Relaxed surfaces of YTaC2 (Pnma)

Miller indices refer to the conventional cell with roughly a = 5.8 Å, b = 3.4 Å, c = 11.1 Å. A slab's termination, or an adsorbate's site, needn't be the most stable one. Unless it was free, the lattice is the bulk crystal's, which may come from another functional.

A (114) slab (48 C, 24 Ta and 24 Y atoms), relaxed in r2SCAN:
96
Lattice="6.7335 0 0 0.5434 16.2711 0 0 0 27.8364" pbc="T T F"
Ta 1.572 15.659 7.881
C 6.432 0.846 8.203
Ta 2.148 6.908 8.415
Y 5.181 15.466 8.37
Y 5.605 6.589 8.697
C 0.683 14.178 8.837
C 2.466 0.186 8.93
Y 1.587 2.366 8.89
C 0.73 8.27 8.885
C 5.267 4.143 8.99
C 1.396 5.198 9.092
Ta 5.259 2.211 9.392
C 3.491 1.002 9.477
Y 2.866 9.744 9.499
Ta 6.36 9.904 9.824
C 3.446 7.276 9.869
C 1.084 11.236 9.955
C 4.752 11.313 9.997
Ta 6.398 12.946 10.13
Y 2.935 13.116 10.269
Ta 6.881 4.501 10.559
Y 3.508 4.789 10.629
C 4.98 14.503 10.55
C 3.445 1.974 10.691
C 6.702 2.292 10.893
Y 0.634 15.891 10.978
C 5.755 6.138 11.111
Y 1.151 7.426 11.419
Ta 4.064 16.198 11.443
Ta 4.568 7.718 11.718
C 6.12 9.188 11.749
C 0.759 13.53 11.787
C 1.466 4.929 12.124
C 2.989 9.295 12.075
Ta 4.478 10.816 12.1
Y 1.186 11.019 12.431
Ta 5.242 2.264 12.463
Y 1.794 2.503 12.633
C 3.278 12.436 12.666
C 2.427 16.026 12.71
C 4.935 0.149 12.923
C 3.986 3.882 13.035
Y 5.479 13.737 13.14
Ta 2.065 14.023 13.32
Y 6.04 5.265 13.475
Ta 2.748 5.465 13.75
C 4.256 6.991 13.686
C 5.722 11.364 13.79
C 6.469 2.709 14.047
Ta 2.709 8.608 14.087
C 1.202 7.082 14.151
Y 6.151 8.808 14.362
Ta 3.393 0.05 14.517
Y 6.712 0.336 14.696
C 1.472 10.191 14.801
C 0.523 13.924 14.913
C 3.574 14.319 15.126
C 2.179 1.637 15.17
Y 3.663 11.57 15.204
Y 4.271 3.054 15.405
Ta 6.949 11.809 15.373
Ta 0.98 3.257 15.737
C 3.991 9.144 15.712
C 2.469 4.779 15.761
C 4.699 0.543 16.05
C 6.072 4.885 16.088
Ta 0.89 6.355 16.119
Y 4.307 6.647 16.418
Ta 1.937 14.147 16.393
C 6.437 7.935 16.725
C 5.49 11.782 16.943
Y 5.367 14.453 16.859
C 2.012 12.1 17.146
Y 1.949 9.284 17.207
Ta 5.31 9.572 17.277
C 1.021 15.841 17.286
Y 2.523 0.957 17.567
Ta 5.794 1.128 17.706
C 0.705 2.761 17.839
C 4.374 2.838 17.881
Ta 5.831 4.169 18.012
C 2.012 6.798 17.967
Y 2.592 4.329 18.338
Ta 6.932 11.862 18.444
C 1.966 13.071 18.359
C 4.062 8.875 18.744
C 6.924 9.93 18.846
Y 3.871 11.707 18.947
C 2.991 13.887 18.907
C 4.728 5.803 18.951
C 5.318 16.167 19
Y 6.586 7.484 19.139
Ta 3.31 7.165 19.421
Y 0.82 14.878 19.466
C 5.76 13.227 19.633
Ta 4.429 14.686 19.956

A (111) slab (32 C, 16 Ta and 16 Y atoms), relaxed in r2SCAN:
64
Lattice="6.7335 0 0 1.8192 11.43 0 0 0 26.7016" pbc="T T F"
C 6.269 8.752 7.72
Y 1.701 10.204 7.798
Ta 5.315 10.554 7.851
Ta 7.686 7.135 8.387
Y 4.324 7.41 8.559
C 2.454 5.697 8.744
C 6.385 3.233 8.925
C 4.861 0.04 8.961
C 3.668 11.042 8.96
C 6.211 6.105 9.332
Y 4.289 3.978 9.542
C 1.986 8.529 9.458
Ta 1.005 4.377 9.688
C 2.244 2.625 10.009
Y 6.694 1.3 10.218
Ta 3.362 0.891 10.288
Y 6.726 9.373 10.614
Ta 3.333 9.748 10.616
C 4.5 8.025 10.948
Ta 5.793 6.365 11.327
C 4.596 2.156 11.387
Y 2.472 6.685 11.4
C 7.369 4.784 11.824
C 4.862 10.882 11.838
C 1.818 10.403 11.956
C 4.249 5.07 12.064
C 7.023 7.696 12.421
Y 2.412 3.195 12.475
Ta 5.841 3.529 12.547
C 0.327 1.819 12.832
Ta 1.545 0.097 13.171
Y 4.889 0.449 13.224
Y 4.939 8.634 13.477
Ta 1.55 8.987 13.531
C 2.768 7.264 13.869
Ta 3.987 5.555 14.155
Y 7.416 5.888 14.227
C 2.805 1.387 14.281
C 5.58 4.014 14.638
C 3.096 10.111 14.746
C 2.46 4.3 14.877
C 6.785 9.631 14.863
Y 0.623 2.398 15.302
C 5.233 6.928 15.315
Ta 4.036 2.718 15.375
C 5.328 1.059 15.754
Ta 8.315 10.766 16.086
Y 4.922 11.14 16.087
Ta 6.466 8.193 16.414
Y 3.135 7.784 16.484
C 7.584 6.458 16.692
Ta 2.09 4.706 17.013
C 1.109 0.554 17.244
Y 5.539 5.105 17.16
C 3.617 2.978 17.369
C 4.967 9.043 17.741
C 7.98 9.471 17.741
C 3.444 5.851 17.776
C 0.641 3.386 17.958
Y 5.504 1.673 18.143
Ta 2.142 1.948 18.314
Ta 6.333 9.959 18.851
Y 3.213 10.31 18.904
C 3.559 0.331 18.982

A (011) slab (32 C, 16 Ta and 16 Y atoms), relaxed in r2SCAN:
64
Lattice="5.7524 0 0 0 11.5738 0 0 0 27.9104" pbc="T T F"
Y 3.281 5.552 7.875
Y 5.347 11.338 7.875
C 1.735 0.977 8.153
C 1.141 6.764 8.153
Ta 3.295 2.384 8.592
C 4.798 3.852 8.63
Ta 5.333 8.171 8.592
C 3.83 9.639 8.63
C 2.027 3.918 9.096
C 0.849 9.704 9.096
Ta 0.475 5.332 9.377
Ta 2.401 11.119 9.377
C 4.184 0.898 9.835
C 4.444 6.685 9.835
Y 0.488 2.252 10.151
Y 2.389 8.039 10.151
Y 3.324 4.576 11.087
Y 5.305 10.363 11.087
C 1.635 0.052 11.417
C 1.241 5.839 11.417
Ta 3.411 1.373 11.779
Ta 5.217 7.159 11.779
C 4.895 2.879 12.228
C 3.733 8.666 12.228
C 2.019 2.899 12.325
C 0.857 8.686 12.325
Ta 0.539 4.381 12.764
Ta 2.338 10.168 12.764
C 4.489 5.73 13.168
C 4.14 11.517 13.168
Y 0.492 1.224 13.558
Y 2.384 7.011 13.558
Y 3.369 3.505 14.352
Y 5.26 9.292 14.352
C 1.263 4.785 14.743
C 1.613 10.572 14.743
Ta 3.415 0.348 15.147
Ta 5.214 6.135 15.147
C 4.895 1.829 15.585
C 3.734 7.616 15.585
C 2.019 1.849 15.683
C 0.857 7.636 15.683
Ta 0.535 3.356 16.132
Ta 2.341 9.143 16.132
C 4.512 4.677 16.493
C 4.117 10.464 16.493
Y 0.448 0.153 16.824
Y 2.428 5.94 16.824
Y 3.364 2.476 17.759
Y 5.265 8.263 17.759
C 1.308 3.831 18.076
C 1.568 9.618 18.076
Ta 5.277 5.183 18.534
Ta 3.352 10.97 18.534
C 4.903 0.811 18.814
C 3.725 6.598 18.814
C 1.922 0.877 19.28
Ta 0.419 2.344 19.319
C 0.954 6.664 19.28
Ta 2.457 8.131 19.319
C 4.611 3.751 19.758
C 4.017 9.538 19.758
Y 2.471 4.964 20.036
Y 0.405 10.751 20.036

A (115) slab (48 C, 24 Ta and 24 Y atoms), relaxed in r2SCAN:
96
Lattice="6.7335 0 0 2.3626 18.5798 0 0 0 26.3666" pbc="T T F"
Ta 7.651 14.613 7.657
Y 4.431 14.393 7.967
C 6.719 12.934 8.073
Ta 4.695 4.727 8.157
C 6.239 15.955 8.273
Y 1.534 4.5 8.622
C 3.352 6.154 8.585
C 3.717 3.187 8.819
Y 8.376 17.306 9.072
C 2.184 14.764 9.169
Y 5.232 7.576 9.427
Ta 5.138 17.422 9.415
C 5.991 5.178 9.631
Ta 5.752 11.937 9.588
C 4.235 0.154 9.7
C 2.143 9.332 9.75
Y 2.252 12.048 9.667
C 1.181 0.245 9.759
C 7.067 6.142 9.916
Ta 2.139 7.377 9.931
C 5.201 10.006 9.924
Ta 2.803 1.825 10.062
Y 6.093 2.004 10.247
C 4.405 13.369 10.153
C 1.429 3.331 10.721
Y 6.657 14.747 10.696
C 7.01 12.244 11.118
Ta 3.298 14.996 11.056
C 7.111 7.004 11.232
C 4.853 16.419 11.211
Y 3.781 4.676 11.254
Ta 3.777 9.555 11.265
C 3.57 7.313 11.45
Y 7.179 9.729 11.484
C 8.489 16.505 11.573
C 3.944 2.264 11.747
Ta 7.102 4.881 11.7
Ta 3.268 18.069 11.777
C 2.677 11.139 12.05
Y 6.723 18.208 12.099
C 6.412 1.011 12.525
Y 4.763 12.386 12.548
Ta 8.209 12.596 12.862
Ta 2.089 7.057 13.007
C 5.077 9.766 12.967
C 3.022 14.081 12.958
C 5.454 4.683 13.064
Y 1.888 2.306 13.158
Y 5.389 7.318 13.209
C 1.823 4.94 13.303
Ta 5.188 2.566 13.36
C 6.618 14.123 13.408
C 4.563 18.437 13.399
Ta 8.164 15.608 13.504
C 7.598 8.613 13.841
Y 4.877 15.818 13.819
Y 2.917 9.996 14.267
C 6.962 17.064 14.316
C 3.333 7.36 14.619
Ta 6.371 10.134 14.59
Ta 6.909 4.743 14.667
C 7.884 11.699 14.794
C 3.707 2.311 14.917
Y 2.461 18.474 14.883
Ta 3.5 0.069 15.102
C 6.899 2.619 15.134
Y 3.496 4.948 15.113
C 4.786 11.785 15.156
C 2.629 15.96 15.248
Ta 6.341 13.207 15.311
C 5.848 6.293 15.646
Y 2.982 13.457 15.67
Y 1.184 7.619 16.12
C 5.235 14.834 16.214
Ta 4.474 7.799 16.305
Ta 5.138 2.246 16.436
C 4.438 18.198 16.442
C 6.944 3.482 16.45
C 5.134 0.291 16.617
C 6.096 9.378 16.608
C 1.286 4.446 16.736
C 3.042 9.47 16.667
Y 7.388 16.156 16.7
Ta 3.888 16.266 16.778
Y 2.045 2.047 16.94
Ta 4.502 10.781 16.952
C 7.455 13.439 17.198
Y 7.997 10.897 17.294
C 3.56 6.436 17.548
Y 5.743 5.123 17.744
C 3.925 3.47 17.781
C 3.401 12.248 18.094
Ta 2.582 4.896 18.209
C 2.921 15.269 18.294
Y 5.209 13.81 18.399
Ta 1.989 13.59 18.709

A (114) slab (48 C, 24 Ta and 24 Y atoms), relaxed in r2SCAN:
96
Lattice="6.7335 0 0 0.5434 16.2711 0 0 0 27.1199" pbc="T T F"
Ta 1.451 15.507 7.587
C 6.313 0.701 7.983
Ta 2.25 6.958 7.972
Y 5.009 15.37 8.022
C 7.034 14.06 8.198
Y 5.879 6.533 8.271
C 0.914 8.297 8.525
C 5.4 4.13 8.674
C 1.455 5.343 8.744
Y 1.782 1.977 8.798
C 4.587 8.344 8.994
Ta 5.32 2.205 9.104
C 2.693 15.828 9.109
Y 2.765 9.853 9.155
C 3.658 7.307 9.367
Ta 6.155 9.744 9.457
C 0.977 11.285 9.561
C 4.697 11.423 9.738
Ta 6.327 12.854 9.718
Y 2.879 13.188 9.922
Ta 0.247 4.474 10.17
Y 3.613 4.809 10.226
C 3.629 2.015 10.345
C 5.01 14.577 10.281
C 6.772 2.272 10.57
Y 0.581 15.867 10.647
C 5.833 6.093 10.775
Y 1.205 7.41 11.037
Ta 3.935 16.233 10.977
Ta 4.647 7.742 11.296
C 6.167 9.192 11.42
C 0.744 13.533 11.394
C 2.958 9.265 11.679
C 1.552 4.927 11.764
Ta 4.411 10.835 11.764
Y 1.125 11.002 12.008
Ta 5.246 2.249 12.132
Y 1.832 2.503 12.309
C 3.217 12.428 12.304
C 2.409 16.045 12.413
C 4.899 0.21 12.592
C 4.012 3.863 12.728
Y 5.445 13.764 12.765
Ta 2.028 14.035 12.979
Y 6.059 5.264 13.129
C 4.248 6.985 13.285
Ta 2.767 5.468 13.418
C 5.676 11.359 13.41
C 6.516 2.714 13.709
Ta 2.691 8.605 13.702
C 1.21 7.089 13.835
Y 6.132 8.809 13.991
Ta 3.43 0.038 14.141
Y 0.012 0.309 14.355
C 1.445 10.21 14.392
C 0.558 13.863 14.528
C 3.592 14.3 14.707
C 2.24 1.645 14.816
Y 3.626 11.571 14.811
Ta 6.945 11.824 14.988
Y 4.333 3.071 15.112
Ta 1.047 3.238 15.356
C 2.5 4.808 15.441
C 3.906 9.146 15.356
C 4.714 0.54 15.726
C 6.024 4.881 15.7
Ta 0.811 6.331 15.824
Y 4.252 6.664 16.083
Ta 2.066 14.111 16.143
C 6.358 7.981 16.345
C 5.419 11.801 16.55
Y 5.42 14.477 16.473
C 1.829 12.058 16.775
C 0.991 15.767 16.839
Y 1.845 9.265 16.894
Ta 5.211 9.599 16.95
Y 2.579 0.885 17.198
Ta 5.865 1.219 17.402
C 0.761 2.65 17.382
C 4.48 2.788 17.559
Ta 6.036 4.329 17.663
C 1.8 6.766 17.753
Y 2.693 4.22 17.965
Ta 6.871 11.868 18.016
C 3.309 14.516 18.011
C 0.871 5.729 18.126
Y 3.675 12.096 18.322
C 4.003 8.73 18.376
C 6.792 9.943 18.446
C 4.544 5.776 18.595
Y 6.312 7.541 18.848
C 5.158 0.013 18.922
Ta 3.208 7.116 19.148
C 5.878 13.373 19.137
Y 0.992 14.974 19.098
Ta 4.55 14.837 19.533

A (013) slab (40 C, 20 Ta and 20 Y atoms), relaxed in r2SCAN:
80
Lattice="5.7524 0 0 0 15.23 0 0 0 27.6077" pbc="T T F"
Ta 3.585 6.436 7.715
Ta 5.043 14.051 7.715
C 4.049 4.612 8.399
C 4.58 12.227 8.399
Y 5.202 1.943 8.498
Y 3.427 9.558 8.498
C 4.969 7.508 8.55
C 3.66 15.123 8.55
C 2.108 7.382 8.711
C 0.769 14.997 8.711
Y 0.549 5.355 9.176
Y 2.327 12.97 9.176
C 1.471 2.829 9.4
C 1.405 10.444 9.4
Ta 2.25 0.991 9.782
Ta 0.626 8.606 9.782
Ta 3.351 3.888 10.186
Ta 5.278 11.503 10.186
C 4.121 1.915 10.714
C 4.507 9.53 10.714
Y 3.389 7.091 10.851
Y 5.24 14.706 10.851
C 4.887 5.004 11.284
C 2.011 5.065 11.298
C 3.742 12.619 11.284
C 0.866 12.68 11.298
C 1.598 0.455 11.732
Y 0.449 2.937 11.722
C 1.278 8.07 11.732
Y 2.428 10.552 11.722
Ta 0.545 6.148 12.349
Ta 2.331 13.763 12.349
Ta 3.397 1.47 12.696
Ta 5.231 9.085 12.696
C 4.513 7.195 13.313
C 4.115 14.81 13.313
Y 3.353 4.68 13.384
Y 5.276 12.295 13.384
C 1.982 2.61 13.824
C 4.859 2.592 13.784
C 0.894 10.225 13.824
C 3.77 10.207 13.784
Y 0.477 0.522 14.223
Y 2.399 8.137 14.223
C 1.239 5.622 14.294
C 1.637 13.237 14.294
Ta 0.521 3.732 14.911
Ta 2.355 11.347 14.911
Ta 5.207 6.669 15.259
Ta 3.421 14.284 15.259
Y 3.325 2.265 15.886
C 4.475 4.747 15.876
Y 5.304 9.88 15.886
C 4.154 12.362 15.876
C 4.887 0.137 16.309
C 2.01 0.198 16.324
C 0.866 7.813 16.324
C 3.742 7.752 16.309
Y 2.364 5.726 16.757
Y 0.512 13.341 16.757
C 1.245 3.287 16.893
C 1.631 10.902 16.893
Ta 0.475 1.314 17.422
Ta 2.402 8.929 17.422
Ta 5.126 4.212 17.826
Ta 3.502 11.827 17.826
C 4.347 2.373 18.208
C 4.281 9.988 18.208
Y 5.203 7.463 18.432
Y 3.425 15.078 18.432
C 3.645 5.435 18.896
C 4.984 13.05 18.896
Y 2.325 3.259 19.11
C 0.784 5.309 19.057
Y 0.551 10.874 19.11
C 2.092 12.924 19.057
C 1.172 0.59 19.209
C 1.704 8.205 19.209
Ta 2.167 6.381 19.893
Ta 0.709 13.996 19.893

A (023) slab (56 C, 28 Ta and 28 Y atoms), relaxed in r2SCAN:
112
Lattice="5.7524 0 0 0 24.4349 0 0 0 27.6885" pbc="T T F"
Y 3.345 19.138 7.888
Ta 3.552 15.97 8.081
C 1.23 20.243 8.338
C 4.908 17.267 8.526
Y 5.381 0.376 8.624
C 2.077 17.197 8.741
Ta 5.389 21.57 8.935
C 1.754 1.556 9.074
C 3.88 23.017 9.17
C 4.052 14.468 9.293
Y 3.275 6.131 9.444
Ta 0.57 18.655 9.366
C 0.897 23.043 9.61
Ta 3.308 2.896 9.704
Y 0.527 15.423 9.806
C 4.803 4.349 9.938
C 1.12 7.303 9.887
C 4.481 19.895 9.939
Ta 2.433 24.404 10.087
Y 5.211 11.917 10.224
C 2.032 4.342 10.429
Y 2.44 21.244 10.448
Ta 5.297 8.643 10.506
C 4.207 1.251 10.714
C 3.755 10.073 10.735
C 1.511 13.115 10.807
Ta 0.47 5.709 10.894
Y 3.369 17.633 10.866
Y 0.497 2.553 11.211
C 0.795 10.074 11.245
Ta 3.348 14.367 11.214
C 1.281 18.858 11.377
C 4.436 6.987 11.536
Ta 2.295 11.484 11.712
Y 5.336 23.405 11.665
C 4.892 15.8 11.905
C 2.018 15.853 11.92
Ta 5.247 20.147 11.932
Y 2.373 8.292 12.022
C 1.663 0.18 12.178
C 4.135 12.685 12.34
Y 3.333 4.7 12.501
Ta 0.544 17.229 12.558
C 3.764 21.575 12.572
Ta 3.427 1.45 12.718
C 0.903 21.584 12.674
C 1.24 5.901 12.994
Y 0.455 13.969 12.958
C 4.517 18.554 13.121
C 4.924 2.881 13.349
Y 5.256 10.426 13.305
Ta 2.377 23.01 13.333
C 2.048 2.861 13.52
Ta 5.218 7.171 13.537
Y 2.399 19.745 13.664
C 1.601 11.614 13.804
C 4.151 24.287 13.885
Y 3.354 16.156 14.025
Ta 0.534 4.295 14.151
C 3.704 8.605 14.168
C 0.828 8.584 14.34
Y 0.496 1.04 14.383
Ta 3.376 12.891 14.355
C 1.235 17.346 14.567
C 4.513 5.564 14.694
Y 5.297 21.931 14.73
Ta 2.326 10.016 14.97
C 4.849 14.316 15.014
C 1.989 14.326 15.116
Ta 5.209 18.672 15.131
Y 2.42 6.765 15.188
C 1.617 23.215 15.349
C 4.089 11.286 15.511
Y 3.38 3.174 15.667
Ta 0.505 15.754 15.757
C 3.734 20.048 15.768
C 0.861 20.101 15.784
Y 0.416 12.495 16.023
Ta 3.458 24.416 15.976
C 1.317 4.479 16.153
C 4.472 17.042 16.312
C 4.958 1.391 16.443
Y 5.255 8.913 16.478
Ta 2.404 21.533 16.475
Ta 5.282 5.757 16.794
Y 2.384 18.268 16.823
C 4.241 22.785 16.882
C 1.998 1.393 16.953
C 1.545 10.214 16.974
Ta 0.456 2.823 17.183
Y 3.312 14.657 17.241
C 3.72 7.123 17.26
Y 0.541 23.983 17.465
Ta 3.319 11.496 17.602
C 1.272 16.005 17.749
C 4.633 4.162 17.801
C 0.949 7.117 17.751
Y 5.225 20.478 17.882
Ta 2.444 8.57 17.985
C 4.856 12.858 18.078
Y 2.477 5.334 18.245
Ta 5.183 17.245 18.323
C 1.7 21.432 18.395
C 1.873 12.883 18.518
C 3.999 9.91 18.614
Ta 0.363 14.33 18.754
C 3.675 18.704 18.947
Y 0.371 11.089 19.064
C 0.845 18.633 19.163
C 4.522 15.658 19.351
Ta 2.2 19.931 19.608
Y 2.408 16.763 19.801

A (110) slab (32 C, 16 Ta and 16 Y atoms), relaxed in r2SCAN:
64
Lattice="6.7335 0 0 0 11.032 0 0 0 29.3603" pbc="T T F"
C 3.7 8.43 8.028
Y 1.757 9.509 8.615
Ta 5.065 9.717 8.59
C 6.386 8.168 8.997
C 6.632 0.049 9.568
C 3.531 11.015 9.666
Y 4.187 7.024 9.888
Ta 0.851 6.726 10.02
Ta 5.184 1.06 10.507
Y 1.633 1.47 10.479
C 2.335 5.324 10.715
C 1.941 8.311 10.755
C 6.273 2.773 11.126
C 6.101 5.831 11.087
Ta 3.279 9.836 11.439
Y 6.684 9.465 11.551
Y 4.244 4.045 11.889
Ta 0.894 4.311 11.861
C 4.489 8.248 12.144
C 4.913 0.17 12.391
C 2.189 2.762 12.558
C 1.791 10.853 12.57
Ta 5.762 6.739 12.93
Y 2.434 7.071 12.96
Ta 3.389 1.201 13.449
Y 6.683 1.553 13.427
C 0.242 8.293 13.719
C 0.614 5.276 13.789
C 4.259 5.71 14.025
C 4.615 2.75 14.186
Ta 1.517 9.853 14.434
Y 4.923 9.493 14.504
Y 2.448 3.977 14.856
Ta 5.854 4.337 14.926
C 2.757 8.266 15.174
C 3.113 0.194 15.336
C 0.396 2.777 15.641
C 0.023 10.792 15.571
Ta 3.982 6.717 15.911
Y 0.689 7.069 15.933
Ta 1.61 1.223 16.431
Y 4.937 1.555 16.4
C 5.58 5.337 16.79
C 5.182 8.278 16.802
C 2.458 5.686 16.969
C 2.883 2.733 17.216
Y 3.128 9.561 17.471
Ta 6.478 9.827 17.5
Y 0.688 3.949 17.81
Ta 4.092 4.32 17.921
C 1.099 8.289 18.235
C 1.27 0.315 18.273
C 5.43 2.795 18.605
C 5.036 10.84 18.645
Ta 2.187 6.576 18.853
Y 5.738 6.986 18.882
Ta 6.521 1.21 19.34
Y 3.185 1.508 19.473
C 3.841 5.499 19.694
C 0.74 5.565 19.792
C 0.985 2.652 20.363
Y 5.615 3.993 20.746
Ta 2.306 4.201 20.77
C 3.671 2.914 21.332
